Relaxed surfaces of MnF3 (R-3)

Miller indices refer to the conventional cell with roughly a = 5.1 Å, c = 13.5 Å. A slab's termination, or an adsorbate's site, needn't be the most stable one. Unless it was free, the lattice is the bulk crystal's, which may come from another functional.

A (01-12) slab (18 F and 6 Mn atoms, net moment 24 μB), relaxed in r2SCAN+U with the first 10 atoms held:
24
Lattice="5.2586 0 0 0 5.4002 0 0 0 25.4106" pbc="T T F"
F 0.427 0.209 10.738
F 2.202 2.91 10.906
F 4.098 1.896 12.397
F 3.67 4.479 12.401
Mn 0 0.28 12.705
Mn 2.629 2.98 12.705
F 1.588 1.48 13.009
F 1.161 4.063 13.013
F 3.057 3.049 14.504
F 4.831 0.35 14.672
F 4.984 0.075 7.18
F 1.175 1.634 8.609
F 1.577 4.448 8.628
Mn 0.095 0.143 8.88
Mn 2.709 2.85 8.988
F 3.895 1.262 9.155
F 4.297 4.04 9.172
F 0.961 1.919 16.238
F 1.364 4.697 16.256
Mn 2.55 3.11 16.423
Mn 5.163 0.416 16.531
F 3.682 1.511 16.782
F 4.084 4.325 16.802
F 0.274 0.484 18.231

A (10-14) slab (24 F and 8 Mn atoms, net moment 32 μB), relaxed in r2SCAN+U with the first 12 atoms held:
32
Lattice="5.2586 0 0 0 7.5375 0 0 0 24.7518" pbc="T T F"
Mn 2.629 0.1 11.027
F 3.057 1.901 11.024
Mn 2.629 3.869 11.027
F 2.202 5.837 11.03
F 4.098 7.29 12.098
F 1.041 3.52 12.215
F 1.588 0.348 12.536
F 3.79 4.117 12.654
Mn 0 0 13.725
F 4.831 1.968 13.728
Mn 0 3.769 13.725
F 0.427 5.569 13.722
F 1.272 0.401 7.114
F 3.957 4.165 7.158
F 0.385 5.799 8.246
Mn 0.043 0.151 8.323
F 4.882 2.022 8.264
Mn 5.21 3.924 8.34
F 1.475 3.624 9.375
F 3.779 7.379 9.366
F 1.178 0.455 9.954
F 4.134 4.225 9.975
F 1.451 3.414 14.798
F 3.754 7.182 14.777
F 1.154 0.245 15.377
F 4.108 4.027 15.385
Mn 2.586 3.718 16.429
Mn 2.678 7.483 16.412
F 3.006 1.847 16.488
F 2.245 5.607 16.506
F 1.358 3.468 17.637
F 3.931 7.241 17.594

A (01-15) slab (60 F and 20 Mn atoms, net moment 80 μB), relaxed in r2SCAN+U with the first 30 atoms held:
80
Lattice="9.1906 0 0 -3.0088 10.0776 0 0 0 25.8272" pbc="T T F"
F -1.206 4.042 10.971
F -2.71 9.08 10.971
F 8.16 1.225 11.346
F 3.81 1.583 11.258
F 6.656 6.264 11.346
F 2.305 6.622 11.258
Mn 0.164 2.793 11.759
Mn -1.34 7.832 11.759
F 1.359 4.361 12.172
F -0.146 9.4 12.172
F 5.709 4.003 12.26
F 4.205 9.041 12.26
F 1.534 1.544 12.547
F 0.03 6.583 12.547
Mn 3.255 0.972 12.914
Mn 1.751 6.011 12.914
F 4.976 0.399 13.28
F 3.472 5.438 13.28
F -0.703 2.98 13.567
F -2.208 8.019 13.567
F 3.647 2.621 13.655
F 2.143 7.66 13.655
Mn 4.842 4.19 14.068
Mn 3.337 9.228 14.068
F 7.541 0.719 14.481
F 6.036 5.758 14.481
F 2.7 0.36 14.57
F 1.196 5.399 14.57
F 6.211 2.941 14.857
F 4.707 7.98 14.857
F 0.234 6.936 7.156
F 1.59 1.789 7.364
F 0.247 3.976 7.583
F -1.524 8.794 7.755
F 5.24 1.121 7.911
F 3.765 6.201 7.92
Mn 1.729 3.405 8.266
Mn 0.156 8.233 8.299
Mn 1.023 0.423 8.77
F 3.437 2.822 8.871
F 1.864 7.916 8.898
F 8.221 0.163 8.967
F 6.76 5.206 9.027
F 0.107 10.029 9.166
F 1.905 4.963 9.292
Mn 4.631 1.42 9.501
Mn 3.145 6.437 9.511
F 0.981 2.225 9.912
F 5.898 2.959 9.934
F 4.321 7.933 9.907
F -0.568 7.621 10.09
F 5.831 0.17 10.294
F 4.53 5.18 10.326
Mn 6.273 4.633 10.572
Mn 4.649 9.652 10.61
Mn 8.043 2.369 15.217
Mn 6.419 7.388 15.255
F 0.68 1.774 15.533
F -1.028 6.842 15.501
F 4.07 4.4 15.738
F -0.819 4.089 15.92
F -2.396 9.063 15.893
F 2.521 9.796 15.915
Mn 1.879 0.523 16.326
Mn 0.357 5.584 16.317
F 1.597 7.058 16.535
F 3.394 1.992 16.662
F 5.932 6.816 16.8
F 7.48 1.781 16.861
F 1.637 4.106 16.93
F 0.064 9.199 16.956
Mn 5.487 1.521 17.057
Mn 3.346 3.789 17.528
Mn 1.773 8.616 17.561
F 1.27 0.823 17.916
F -0.264 5.82 17.907
F 5.026 3.227 18.073
F 3.255 8.045 18.244
F 4.92 0.154 18.464
F 3.268 5.085 18.671
